Relaxed structures: amorphous Mg50Al28Ta13Si9 oxide

A learned potential made each cell by melting and quenching, and set its density. DFT then relaxed only the atoms.

A cell of the glass (Al10Mg17O48Si3Ta4), relaxed in r2SCAN:
82
Lattice="9.9317 0 0 0 9.9317 0 0 0 9.9317" pbc="T T T"
O 6.919 2.159 0.067
O 0.009 6.762 0.085
O 8.788 4.188 0.192
Mg 2.002 2.556 0.33
O 2.587 7.358 0.647
O 5.006 5.856 0.886
O 4.062 3.224 1.142
Al 9.819 5.284 1.072
Al 7.932 3.042 1.17
Mg 3.107 5.109 1.184
Mg 0.023 0.283 1.399
O 1.282 4.175 1.402
Mg 3.842 0.825 1.582
O 9.239 2.168 2.031
O 2.068 1.734 2.242
Si 2.56 7.899 2.186
O 6.882 3.465 2.533
O 3.779 8.952 2.459
Al 5.076 3.223 2.623
O 9.234 5.741 2.646
O 1.128 8.597 2.598
Mg 5.069 6.419 2.806
O 2.954 6.472 2.927
O 8.276 9.34 2.853
O 5.072 1.497 3.039
Mg 9.393 7.651 2.975
Ta 0.894 2.904 3.119
Mg 7.188 1.069 3.383
O 4.569 4.604 3.565
Mg 7.845 4.785 3.713
O 6.781 6.574 3.792
O 1.918 4.182 4.089
Mg 4.255 9.894 4.159
O 0.704 1.472 4.422
Mg 7.373 8.473 4.397
O 9.334 3.63 4.553
Al 3.241 5.368 4.562
Mg 0.852 9.482 4.9
O 6.029 9.773 4.889
O 9.367 7.955 5.034
O 4.439 6.837 5.083
O 2.752 9.077 5.212
O 7.935 1.482 5.315
Mg 0.584 5.046 5.416
Al 6.079 6.359 5.426
O 2.082 6.306 5.733
O 6.347 4.705 5.883
Ta 9.617 2.19 6.064
Al 6.462 0.963 6.162
O 7.125 7.499 6.214
O 3.689 4.319 6.286
Si 8.745 7.303 6.444
O 5.383 2.288 6.479
Ta 3.183 7.756 6.508
O 9.102 5.731 6.58
O 0.508 0.618 6.718
Si 5.218 3.863 6.692
O 0.932 3.575 6.769
O 4.138 9.33 7.402
Al 2.448 4.026 7.604
O 8.569 2.474 7.747
O 4.483 6.752 7.666
O 9.118 8.174 7.707
O 6.721 0.358 7.808
O 1.85 8.021 7.917
Mg 8.531 4.537 8.169
O 5.412 4.255 8.3
Mg 2.942 0.694 8.413
Mg 0.38 9.542 8.398
O 3.016 2.652 8.515
Al 5.374 9.466 8.648
O 7.415 6.027 8.831
Al 7.856 1.228 8.857
O 2.207 5.248 8.862
Ta 5.605 6.217 9.084
Al 1.601 6.852 9.224
Mg 4.971 2.63 9.426
Mg 8.187 7.871 9.37
O 6.099 8.094 9.443
O 1.467 0.648 9.739
O 4.526 0.664 9.684
O 8.771 9.898 9.681

A cell of the glass (Al9Mg17O49Si3Ta5), relaxed in r2SCAN:
83
Lattice="10.002 0 0 0 10.002 0 0 0 10.002" pbc="T T T"
O 9.96 5.383 0.168
Mg 5.244 0.285 0.432
O 7.217 5.611 0.378
O 8.688 7.937 0.373
O 7.893 0.601 0.604
O 3.28 0.658 0.637
O 6.084 8.464 0.654
O 1.129 2.542 0.761
Al 1.211 4.301 0.852
Ta 2.181 9.015 1.037
Mg 9.157 2.191 1.056
O 4.403 6.065 1.107
Al 9.631 6.805 1.216
O 1.207 7.421 1.755
Al 5.199 7.504 1.781
Mg 2.449 1.775 2.116
O 8.569 3.733 2.114
Al 7.398 5.162 2.071
Al 7.492 0.185 2.29
O 5.812 0.805 2.307
Mg 2.855 6.292 2.344
O 3.745 8.224 2.494
O 1.576 4.699 2.555
O 8.807 6.292 2.728
O 1.778 0.033 2.816
O 6.328 6.674 2.822
O 8.795 1.37 2.908
O 3.788 2.701 3.235
O 6.614 4.199 3.407
O 7.843 9.019 3.505
Al 5.113 1.62 3.712
Al 7.721 7.35 3.781
Ta 8.057 2.96 3.909
Al 2.614 3.901 3.93
Mg 0.247 5.477 3.926
O 3.631 5.471 3.935
Mg 0.359 0.789 4.059
Mg 3.1 9.188 4.101
O 1.361 2.512 4.32
Mg 5.573 5.524 4.373
O 6.616 1.922 4.616
O 4.311 0.532 4.937
O 9.007 4.321 4.872
O 9.846 6.874 5.229
O 7.08 6.707 5.272
O 1.724 4.633 5.395
O 9.102 1.96 5.513
O 2.327 7.968 5.48
O 0.079 9.476 5.497
Mg 3.114 5.971 5.804
Si 0.712 8.053 5.896
Mg 8.273 0.223 6.057
Ta 0.52 3.198 6.138
O 4.912 5.209 6.197
Mg 8.469 5.722 6.371
O 6.382 9.485 6.452
O 5.108 2.64 6.739
Ta 5.036 0.749 6.785
Mg 6.461 7.542 6.92
Si 5.587 4.147 7.207
O 7.158 4.425 7.29
O 1.402 2.248 7.419
O 9.882 4.603 7.388
O 0.761 7.868 7.545
O 3.593 0.049 7.671
O 2.913 6.36 7.711
Mg 2.688 8.33 7.869
O 8.519 0.291 8.018
O 8.034 7.171 8.021
Mg 1.099 5.783 8.397
O 5.486 7.04 8.572
O 6.061 1.031 8.726
O 4.902 4.298 8.693
Mg 9.396 8.7 8.728
Mg 8.274 4.547 8.956
Si 7.672 1.175 9.069
Mg 1.873 1.415 9.15
Ta 4.077 5.906 9.233
O 8.314 2.642 9.291
Al 7.133 7.267 9.634
O 2.418 4.918 9.769
O 3.086 7.922 9.787
O 0.96 9.688 9.785

A cell of the glass (Al10Mg17O48Si3Ta4), relaxed in r2SCAN:
82
Lattice="9.9317 0 0 0 9.9317 0 0 0 9.9317" pbc="T T T"
O 6.44 5.622 0.114
O 6.694 2.588 0.2
O 8.793 6.886 0.25
O 9.236 3.689 0.281
O 1.303 8.379 0.38
O 8.863 0.786 0.622
O 3.517 5.6 0.778
O 1.498 2.55 0.863
O 4.104 2.863 0.987
Al 5.504 8.722 1.242
Al 7.487 6.46 1.366
Mg 2.833 7.583 1.458
O 6.071 0.413 1.747
Ta 9.449 2.342 1.708
Mg 9.828 9.225 1.661
Si 2.794 2.412 1.82
Mg 5.871 2.388 2
O 6.117 7.273 2.031
Al 3.936 4.836 2.313
O 4.084 8.743 2.459
O 0.349 0.92 2.731
O 2.987 1.126 2.74
O 7.781 2.348 2.709
O 8.309 5.849 2.798
O 2.667 3.68 2.949
O 8.47 8.632 2.917
O 5.456 4.209 2.96
O 9.893 3.619 3.212
O 0.986 7.311 3.2
Mg 7.42 0.358 3.336
O 3.47 6.204 3.33
Al 4.408 0.212 3.578
Mg 7.959 4.143 3.594
Al 9.189 7.19 3.556
Mg 5.061 7.292 3.642
O 5.295 1.737 3.996
Mg 1.591 0.669 4.221
Al 1.353 3.742 4.204
Al 2.09 6.583 4.322
O 5.889 9.029 4.288
Al 5.311 3.385 4.539
O 3.359 9.761 4.983
O 1.372 5.198 5.195
O 1.494 2.393 5.332
O 6.925 3.81 5.275
O 6.038 6.541 5.26
O 8.747 7.127 5.301
O 8.043 0.068 5.395
Ta 7.159 8.319 5.498
O 4.4 4.311 5.747
O 1 9.329 5.66
O 2.753 7.283 5.797
Si 2.506 8.892 6.06
Mg 7.695 2.591 6.685
Ta 5.955 5.201 6.677
Mg 9.562 5.603 6.694
O 9.524 3.498 6.811
Mg 9.42 9.915 6.832
Si 1.024 2.655 6.914
Mg 2.788 5.315 6.896
O 6.458 8.387 7.206
O 7.668 5.758 7.497
O 2.918 9.154 7.602
O 0.789 1.269 7.69
O 2.115 3.559 7.73
O 6.258 3.566 7.773
O 7.949 1.079 7.906
O 4.588 5.838 7.931
O 9.602 8.462 8.159
Mg 4.773 9.008 8.225
O 0.917 5.884 8.364
Mg 7.729 7.575 8.582
Mg 1.401 9.678 8.737
O 5.26 0.838 8.804
Mg 4.952 2.708 9.078
Mg 7.559 4.205 9.264
Al 0.319 7.261 9.289
Mg 1.065 4.096 9.381
Ta 7.095 0.785 9.527
Al 4.807 6.227 9.69
O 6.84 8.826 9.813
O 4.425 7.948 9.871

A cell of the glass (Al9Mg17O49Si3Ta5), relaxed in r2SCAN:
83
Lattice="10.002 0 0 0 10.002 0 0 0 10.002" pbc="T T T"
O 4.523 4.25 0.083
O 1.164 9.018 0.114
Mg 9.711 2.062 0.213
Si 0.315 5.553 0.168
O 9.28 4.293 0.401
Al 2.766 3.574 0.501
O 6.267 6.115 0.495
O 1.865 5.17 0.578
Al 7.233 0.726 0.725
O 1.545 2.233 0.787
O 9.808 6.979 0.809
O 7.431 8.885 0.876
Si 5.398 4.934 1.246
Si 4.376 9.76 1.372
Al 6.523 7.561 1.499
O 8.329 1.704 1.76
O 5.551 0.767 1.898
O 4.865 8.25 1.912
Mg 8.258 3.649 2.009
Mg 1.202 8.475 1.981
O 3.597 2.805 2.08
O 6.304 3.874 2.087
O 2.92 9.973 2.078
Al 2.268 1.614 2.242
O 4.585 5.697 2.408
O 2.208 7.164 2.941
O 7.155 6.928 3.006
Al 3.904 7.189 3.003
O 9.718 9.082 3.118
Ta 5.145 2.389 3.376
O 1.21 1.738 3.574
Mg 8.488 1.041 3.715
O 9.201 3.653 3.699
O 9.726 6.279 3.896
Ta 8.494 7.983 3.978
Mg 5.798 5.613 4.083
Al 1.472 6.214 4.244
O 6.765 2.027 4.327
O 7.312 9.392 4.307
O 4.203 1.177 4.375
O 1.848 4.509 4.422
O 4.838 3.862 4.56
O 4.51 7.085 4.64
Al 8.825 5.022 4.798
Ta 0.574 2.885 4.921
O 7.183 5.046 5.193
Mg 6.033 0.412 5.467
O 9.41 1.527 5.547
Mg 3.27 4.109 5.716
O 1.939 7.101 5.709
O 8.763 7.558 5.804
Mg 6.385 3.455 6.043
O 9.744 4.365 6.133
O 2.081 2.559 6.216
Mg 3.435 1.037 6.251
Ta 3.937 7.387 6.535
O 4.388 9.319 6.504
O 5.088 2.082 6.947
O 3.74 5.471 6.985
Mg 0.429 7.232 6.962
Mg 7.378 8.156 7.011
O 7.121 0.031 7.079
O 5.69 7.168 7.28
Mg 8.944 0.764 7.408
O 9.905 8.926 7.829
O 7.029 4.152 7.941
O 2.362 0.646 7.956
Al 1.683 2.255 7.969
Mg 9.069 4.145 7.981
Mg 5.492 0.373 8.148
O 9.958 2.374 8.248
O 2.786 7.662 8.184
Mg 2.539 5.513 8.534
O 0.446 5.745 8.511
Mg 6.614 5.969 8.517
Mg 5.53 3.057 8.683
O 2.632 3.483 8.717
O 8.054 7.328 8.684
Al 2.507 9.238 8.972
O 6.271 1.508 9.517
O 8.742 0.415 9.571
Ta 9.238 8.561 9.551
O 4.133 9.614 9.769

A cell of the glass (Al10Mg17O48Si3Ta4), relaxed in r2SCAN:
82
Lattice="9.9317 0 0 0 9.9317 0 0 0 9.9317" pbc="T T T"
Ta 5.72 0.605 0.477
Mg 5.999 7.51 0.565
O 9.848 2.081 0.729
Al 3.808 4.618 0.683
Mg 9.045 6.666 0.705
Mg 8.14 3.506 0.832
O 7.128 9.221 0.774
O 9.765 4.857 0.898
O 2.499 5.755 0.975
O 6.833 1.908 1.093
O 4.527 0.465 1.841
O 4.669 3.923 2
O 5.42 6.736 2.211
Al 0.508 1.642 2.308
O 2.022 8.511 2.446
O 9.58 0.092 2.535
Mg 2.981 6.832 2.499
Mg 7.608 0.275 2.624
O 9.404 7.037 2.613
Mg 3.857 2.386 2.807
O 7.817 4.252 2.9
Mg 9.862 5.037 2.884
O 2.101 1.496 2.979
Mg 5.981 4.876 3.09
Ta 0.369 8.47 3.348
O 9.885 2.932 3.425
Mg 3.264 9.752 3.403
Si 5.7 7.561 3.619
O 6.501 8.938 3.617
O 1.749 5.834 3.725
O 4.137 7.902 3.95
O 7.452 1.497 4.102
Al 8.209 3.027 4.171
O 4.468 1.323 4.419
O 3.185 3.647 4.475
O 6.456 6.438 4.508
Mg 1.423 2.578 4.683
O 9.207 8.634 4.879
Si 2.354 5.016 4.991
O 1.948 9.052 5.02
Mg 6.188 0.319 5.096
O 5.799 4.098 5.083
Ta 4.709 2.728 5.744
O 1.142 4.262 5.714
Mg 3.428 7.853 5.743
Al 7.109 5.344 5.791
O 0.507 1.389 5.896
O 8.176 3.748 5.864
O 3.2 5.971 5.984
O 8.668 6.174 6.298
Al 8.879 7.878 6.373
O 5.075 8.788 6.453
Ta 1.459 0.072 6.649
O 6.036 1.699 6.592
O 3.221 0.841 6.808
Mg 9.761 4.679 6.99
O 3.793 3.469 7.203
O 6.175 6.054 7.234
O 0.365 8.46 7.253
Mg 7.61 2.494 7.418
O 7.67 8.574 7.42
Al 6.127 7.83 7.521
Mg 3.4 5.287 7.817
O 2.746 8.464 7.889
Al 4.195 9.562 7.876
O 1.459 5.873 8.4
O 8.681 1.197 8.486
Mg 3.011 2.188 8.464
O 0.275 3.474 8.516
O 1.35 1.023 8.584
Al 1.286 7.635 8.579
Al 6.452 5.245 8.836
O 7.3 3.763 8.87
O 4.551 1.051 8.962
Si 0.083 1.946 9.035
O 5.297 8.535 8.975
Mg 8.567 9.219 9.092
O 4.761 5.361 9.337
O 2.65 3.531 9.804
Al 1.279 4.72 9.821
O 7.346 6.417 9.767
O 0.082 8.057 9.757

A cell of the glass (Al9Mg17O49Si3Ta5), relaxed in r2SCAN:
83
Lattice="10.002 0 0 0 10.002 0 0 0 10.002" pbc="T T T"
Mg 9.288 8.67 0.012
Si 1.338 6.94 0.059
Al 6.381 8.996 0.164
Al 4.324 6.968 0.395
O 7.597 7.818 0.684
Mg 3.71 0.147 0.856
Al 7.175 6.083 0.967
O 1.844 1.238 1.054
O 5.768 0.297 1.224
O 5.488 6.212 1.511
O 3.67 8.15 1.541
O 1.141 6.651 1.663
O 7.421 2.547 1.857
O 9.778 9.147 1.903
O 8.464 5.406 2.036
Mg 1.884 8.679 2.235
O 2.931 3.502 2.341
O 0.201 3.126 2.519
Al 6.468 1.224 2.568
Al 8.526 3.713 2.648
Mg 2.029 5.194 2.722
Ta 1.791 2.056 2.77
O 2.996 0.377 3.005
Mg 9.665 6.765 3.145
Mg 4.816 7.17 3.231
Si 9.215 9.717 3.302
O 7.662 0.216 3.404
O 5.329 1.806 3.761
O 0.372 0.697 3.916
Mg 4.197 3.68 3.971
O 3.519 5.736 3.963
O 1.922 7.969 4.061
O 5.085 9.037 4.206
O 0.821 5.48 4.265
O 9.124 8.412 4.324
O 8.307 4.001 4.388
O 6.586 6.683 4.391
O 2.759 2.351 4.584
Ta 4.046 0.514 4.708
Mg 7.019 8.615 4.727
O 5.686 4.009 5.183
Mg 0.96 9.222 5.241
Al 9.785 4.53 5.308
Ta 2.494 6.72 5.415
Ta 7.025 5.27 5.56
O 2.604 0.14 5.943
Mg 6.586 2.304 5.87
O 8.9 5.829 6.119
O 3.988 7.377 6.174
O 5.018 1.208 6.335
Mg 1.843 2.045 6.339
O 0.244 3.198 6.289
O 1.31 7.86 6.625
O 8.115 1.023 6.719
O 6.795 8.787 6.683
O 2.17 5.304 6.807
O 7.565 3.601 7.054
O 6.356 5.858 7.211
Al 9.184 2.306 7.405
Mg 9.717 7.058 7.369
Mg 5.446 7.562 7.398
O 3.199 2.837 7.636
Si 7.815 9.66 7.569
O 0.745 1.146 7.78
Al 4.494 1.631 8.003
O 9.058 8.746 8.018
Mg 1.998 9.517 7.979
Al 6.338 4.338 8.328
Ta 2.858 4.548 8.37
O 5.793 2.594 8.723
O 4.637 4.928 8.812
O 3.63 0.403 8.883
O 7.259 0.107 9.077
O 9.056 2.609 9.188
O 0.072 6.358 9.219
O 5.25 7.973 9.29
Mg 0.996 2.039 9.509
O 1.432 3.979 9.48
Mg 9.371 4.537 9.573
O 7.397 4.929 9.642
O 2.791 6.316 9.638
O 1.335 8.536 9.774
Mg 7.267 2.05 9.875
